Relaxed structures from a DFT study of SiH3 adsorbed on Si-terminated tetragonal MoSi2(112) precovered with 7.3 O per nm²

They can include metastable forms and reference structures, such as a clean host or a free molecule. Learned potentials proposed many of the starting structures, and made any amorphous part.

A slab (H3Mo24O9Si61), relaxed in rev-vdW-DF2 with the first 48 atoms held:
97
Lattice="12.8556 0 0 -3.222 9.6417 0 0 0 25" pbc="T T F"
Si 3.178 3.18 6
Si 9.606 3.18 6
Si -0.039 6.394 6
Si 6.389 6.394 6
Si 3.172 9.608 6
Si 9.6 9.608 6
Si 5.609 2.397 6.673
Si 12.036 2.397 6.673
Si 2.392 5.611 6.673
Si 8.82 5.611 6.673
Si -0.825 8.825 6.673
Si 5.603 8.825 6.673
Mo 1.581 1.583 7.321
Mo 8.009 1.583 7.321
Mo 4.793 4.797 7.321
Mo 11.22 4.797 7.321
Mo 1.576 8.011 7.321
Mo 8.004 8.011 7.321
Si 3.982 0.769 7.968
Si 10.41 0.769 7.968
Si 0.765 3.983 7.968
Si 7.193 3.983 7.968
Si 3.977 7.197 7.968
Si 10.404 7.197 7.968
Si 3.196 3.199 8.641
Si 9.624 3.199 8.641
Si -0.02 6.413 8.641
Si 6.407 6.413 8.641
Si 3.191 9.627 8.641
Si 9.619 9.627 8.641
Mo 5.597 2.385 9.289
Mo 12.024 2.385 9.289
Mo 2.38 5.599 9.289
Mo 8.808 5.599 9.289
Mo -0.836 8.813 9.289
Mo 5.591 8.813 9.289
Si 1.57 1.571 9.937
Si 7.997 1.571 9.937
Si 4.781 4.785 9.937
Si 11.209 4.785 9.937
Si 1.564 7.999 9.937
Si 7.992 7.999 9.937
Si 4 0.787 10.609
Si 10.428 0.787 10.609
Si 0.784 4.001 10.609
Si 7.212 4.001 10.609
Si 3.995 7.215 10.609
Si 10.423 7.215 10.609
Mo 3.173 3.203 11.194
Mo 9.608 3.181 11.244
Mo -0.021 6.411 11.22
Mo 9.639 9.618 11.241
Mo 6.39 6.416 11.269
Mo 3.187 9.616 11.264
Si 5.588 8.823 11.941
Si 5.591 2.392 12.04
Si 12.01 2.382 11.98
Si 2.335 5.57 11.961
Si -0.838 8.817 12.011
Si 8.845 5.54 12.087
Si 1.609 1.706 12.484
Si 4.795 4.809 12.457
Si -1.557 4.858 12.49
Si 8.038 8.036 12.456
Si 1.604 8.066 12.547
Si 8.062 1.653 12.833
Mo 10.502 0.695 13.128
Mo 3.949 0.821 13.147
Mo 7.169 4.045 13.134
Mo 10.441 7.216 13.149
Mo 0.739 3.995 13.221
Mo 3.998 7.201 13.195
Si 3.003 9.611 13.884
Si 6.18 6.229 14.004
Si 9.359 9.346 14.105
Si 2.481 5.692 14.469
Si 5.364 9.245 14.505
Si 3.641 2.719 14.629
Si -0.546 6.767 14.637
Si -0.871 9.291 14.624
Si 11.162 2.431 14.694
O -0.274 3.188 14.845
O 2.52 3.972 14.766
O 0.781 5.759 14.806
Si 8.874 6.276 14.805
O 7.315 6.928 15.051
O 0.907 0.329 15.161
Si 6.271 3.473 15.237
Si 8.635 4.025 15.276
O 10.05 3.254 15.615
O -0.274 8.063 15.642
O 4.758 3.181 15.8
O 7.424 3.587 16.419
Si 5.408 9.19 16.867
H 6.822 9.271 17.341
H 7.864 0.716 17.401
H 4.781 7.923 17.354

A slab (H3Mo24O9Si61), relaxed in rev-vdW-DF2 with the first 48 atoms held:
97
Lattice="12.8556 0 0 -3.222 9.6417 0 0 0 25" pbc="T T F"
Si 3.178 3.18 6
Si 9.606 3.18 6
Si -0.039 6.394 6
Si 6.389 6.394 6
Si 3.172 9.608 6
Si 9.6 9.608 6
Si 5.609 2.397 6.673
Si 12.036 2.397 6.673
Si 2.392 5.611 6.673
Si 8.82 5.611 6.673
Si -0.825 8.825 6.673
Si 5.603 8.825 6.673
Mo 1.581 1.583 7.321
Mo 8.009 1.583 7.321
Mo 4.793 4.797 7.321
Mo 11.22 4.797 7.321
Mo 1.576 8.011 7.321
Mo 8.004 8.011 7.321
Si 3.982 0.769 7.968
Si 10.41 0.769 7.968
Si 0.765 3.983 7.968
Si 7.193 3.983 7.968
Si 3.977 7.197 7.968
Si 10.404 7.197 7.968
Si 3.196 3.199 8.641
Si 9.624 3.199 8.641
Si -0.02 6.413 8.641
Si 6.407 6.413 8.641
Si 3.191 9.627 8.641
Si 9.619 9.627 8.641
Mo 5.597 2.385 9.289
Mo 12.024 2.385 9.289
Mo 2.38 5.599 9.289
Mo 8.808 5.599 9.289
Mo -0.836 8.813 9.289
Mo 5.591 8.813 9.289
Si 1.57 1.571 9.937
Si 7.997 1.571 9.937
Si 4.781 4.785 9.937
Si 11.209 4.785 9.937
Si 1.564 7.999 9.937
Si 7.992 7.999 9.937
Si 4 0.787 10.609
Si 10.428 0.787 10.609
Si 0.784 4.001 10.609
Si 7.212 4.001 10.609
Si 3.995 7.215 10.609
Si 10.423 7.215 10.609
Mo 3.189 9.604 11.185
Mo 12.828 0.001 11.264
Mo 3.172 3.207 11.282
Mo 9.606 3.195 11.255
Mo -0.009 6.402 11.292
Mo 6.418 6.413 11.31
Si 11.98 2.377 11.921
Si 2.397 5.611 11.871
Si -0.819 8.83 11.945
Si 5.578 8.815 11.87
Si 5.644 2.308 11.953
Si 8.787 5.587 12.08
Si 8.063 1.611 12.526
Si 8.054 8.107 12.533
Si 1.628 1.581 12.601
Si 4.79 4.809 12.573
Si -1.627 4.883 12.599
Si 1.684 8.074 12.584
Mo 4.032 0.764 13.098
Mo 10.4 0.799 13.232
Mo 7.14 3.929 13.175
Mo 0.716 3.953 13.189
Mo 4.055 7.192 13.171
Mo -2.429 7.284 13.17
Si 3.036 3.421 13.821
Si 0.325 6.296 13.824
Si 6.274 6.137 14.107
Si 5.444 8.95 14.309
Si -2.739 9.403 14.344
Si -0.805 2.53 14.481
Si 5.768 2.369 14.636
Si 9.069 3.631 14.591
Si 2.546 5.664 14.625
O 12.088 0.816 14.794
O 3.997 2.392 14.767
O 10.337 2.523 14.785
Si 8.951 6.233 14.765
O -0.633 7.323 14.775
Si 5.565 0.034 14.933
O 3.816 8.831 14.901
Si -0.126 8.981 14.958
O 7.433 6.753 15.225
O -1.572 9.613 15.537
O 9.442 4.873 15.639
O 1.22 8.989 16.004
Si 2.504 5.57 16.98
H 3.281 4.373 17.426
H 1.094 5.451 17.46
H 3.135 6.8 17.541

A slab (H3Mo24O9Si61), relaxed in rev-vdW-DF2 with the first 48 atoms held:
97
Lattice="12.8556 0 0 -3.222 9.6417 0 0 0 25" pbc="T T F"
Si 3.178 3.18 6
Si 9.606 3.18 6
Si -0.039 6.394 6
Si 6.389 6.394 6
Si 3.172 9.608 6
Si 9.6 9.608 6
Si 5.609 2.397 6.673
Si 12.036 2.397 6.673
Si 2.392 5.611 6.673
Si 8.82 5.611 6.673
Si -0.825 8.825 6.673
Si 5.603 8.825 6.673
Mo 1.581 1.583 7.321
Mo 8.009 1.583 7.321
Mo 4.793 4.797 7.321
Mo 11.22 4.797 7.321
Mo 1.576 8.011 7.321
Mo 8.004 8.011 7.321
Si 3.982 0.769 7.968
Si 10.41 0.769 7.968
Si 0.765 3.983 7.968
Si 7.193 3.983 7.968
Si 3.977 7.197 7.968
Si 10.404 7.197 7.968
Si 3.196 3.199 8.641
Si 9.624 3.199 8.641
Si -0.02 6.413 8.641
Si 6.407 6.413 8.641
Si 3.191 9.627 8.641
Si 9.619 9.627 8.641
Mo 5.597 2.385 9.289
Mo 12.024 2.385 9.289
Mo 2.38 5.599 9.289
Mo 8.808 5.599 9.289
Mo -0.836 8.813 9.289
Mo 5.591 8.813 9.289
Si 1.57 1.571 9.937
Si 7.997 1.571 9.937
Si 4.781 4.785 9.937
Si 11.209 4.785 9.937
Si 1.564 7.999 9.937
Si 7.992 7.999 9.937
Si 4 0.787 10.609
Si 10.428 0.787 10.609
Si 0.784 4.001 10.609
Si 7.212 4.001 10.609
Si 3.995 7.215 10.609
Si 10.423 7.215 10.609
Mo 9.609 3.191 11.236
Mo 3.199 9.59 11.215
Mo 12.824 0.011 11.279
Mo 3.175 3.199 11.286
Mo -0.018 6.409 11.301
Mo 6.421 6.413 11.285
Si 5.66 2.313 11.916
Si 11.965 2.386 11.921
Si 2.381 5.588 11.893
Si 5.598 8.783 11.866
Si 8.794 5.598 12.046
Si -0.845 8.852 11.955
Si 8.048 1.627 12.534
Si 8.024 8.117 12.54
Si 1.603 1.61 12.592
Si 4.824 4.765 12.559
Si 11.218 4.861 12.583
Si 1.687 8.093 12.599
Mo 4.008 0.79 13.106
Mo 7.19 3.956 13.13
Mo 10.351 0.81 13.225
Mo 0.715 3.997 13.205
Mo 4.074 7.096 13.187
Mo 10.407 7.276 13.177
Si 3.355 3.039 13.847
Si 0.139 6.319 13.811
Si 6.253 6.119 14.088
Si 5.17 9.11 14.291
Si 11.99 2.504 14.436
Si 2.442 5.75 14.416
Si -2.846 9.376 14.351
Si 5.533 2.76 14.649
Si 9.007 3.613 14.65
Si 8.874 6.176 14.721
O 12.008 0.8 14.821
O 10.288 2.524 14.791
O 2.321 4.043 14.793
O -0.66 7.41 14.806
Si 5.441 0.185 14.993
Si -0.189 9.081 14.986
O 7.385 6.782 15.194
O 3.803 9.449 15.275
O 1.554 0.015 15.515
O 9.381 4.868 15.678
O 1.13 9.114 16.071
Si 5.108 3.016 16.954
H 5.022 4.493 17.19
H 3.823 2.361 17.34
H 6.228 2.471 17.781

A slab (Mo24O9Si60), relaxed in rev-vdW-DF2 with the first 48 atoms held:
93
Lattice="12.8556 0 0 -3.222 9.6417 0 0 0 25" pbc="T T F"
Si 3.178 3.18 6
Si 9.606 3.18 6
Si -0.039 6.394 6
Si 6.389 6.394 6
Si 3.172 9.608 6
Si 9.6 9.608 6
Si 5.609 2.397 6.673
Si 12.036 2.397 6.673
Si 2.392 5.611 6.673
Si 8.82 5.611 6.673
Si -0.825 8.825 6.673
Si 5.603 8.825 6.673
Mo 1.581 1.583 7.321
Mo 8.009 1.583 7.321
Mo 4.793 4.797 7.321
Mo 11.22 4.797 7.321
Mo 1.576 8.011 7.321
Mo 8.004 8.011 7.321
Si 3.982 0.769 7.968
Si 10.41 0.769 7.968
Si 0.765 3.983 7.968
Si 7.193 3.983 7.968
Si 3.977 7.197 7.968
Si 10.404 7.197 7.968
Si 3.196 3.199 8.641
Si 9.624 3.199 8.641
Si -0.02 6.413 8.641
Si 6.407 6.413 8.641
Si 3.191 9.627 8.641
Si 9.619 9.627 8.641
Mo 5.597 2.385 9.289
Mo 12.024 2.385 9.289
Mo 2.38 5.599 9.289
Mo 8.808 5.599 9.289
Mo -0.836 8.813 9.289
Mo 5.591 8.813 9.289
Si 1.57 1.571 9.937
Si 7.997 1.571 9.937
Si 4.781 4.785 9.937
Si 11.209 4.785 9.937
Si 1.564 7.999 9.937
Si 7.992 7.999 9.937
Si 4 0.787 10.609
Si 10.428 0.787 10.609
Si 0.784 4.001 10.609
Si 7.212 4.001 10.609
Si 3.995 7.215 10.609
Si 10.423 7.215 10.609
Mo 3.19 9.595 11.193
Mo 12.827 0.007 11.271
Mo 3.169 3.207 11.278
Mo 9.602 3.193 11.258
Mo -0.013 6.4 11.297
Mo 6.418 6.417 11.31
Si 11.976 2.382 11.914
Si 2.398 5.615 11.88
Si -0.82 8.831 11.945
Si 5.585 8.812 11.863
Si 5.641 2.305 11.952
Si 8.784 5.591 12.073
Si 8.055 1.61 12.527
Si 8.048 8.113 12.535
Si 1.625 1.583 12.6
Si 4.799 4.801 12.562
Si 11.214 4.883 12.595
Si 1.669 8.073 12.597
Mo 4.026 0.77 13.103
Mo 10.396 0.809 13.231
Mo 7.139 3.928 13.168
Mo 0.706 3.964 13.197
Mo 4.09 7.184 13.186
Mo -2.436 7.29 13.169
Si 3.033 3.414 13.807
Si 0.231 6.297 13.833
Si 6.291 6.148 14.074
Si 5.413 9.002 14.305
Si -2.75 9.426 14.314
Si 2.461 5.716 14.435
Si -0.817 2.537 14.483
Si 5.76 2.382 14.634
Si 9.066 3.646 14.584
O 12.072 0.825 14.791
O 3.989 2.41 14.776
O 10.329 2.534 14.783
Si 8.947 6.249 14.769
O -0.669 7.346 14.801
O 3.806 8.874 14.936
Si 5.549 0.058 14.958
Si -0.144 9.001 14.967
O 7.423 6.766 15.212
O 1.628 -0.001 15.521
O 9.435 4.885 15.638
O 1.19 9.03 16.023
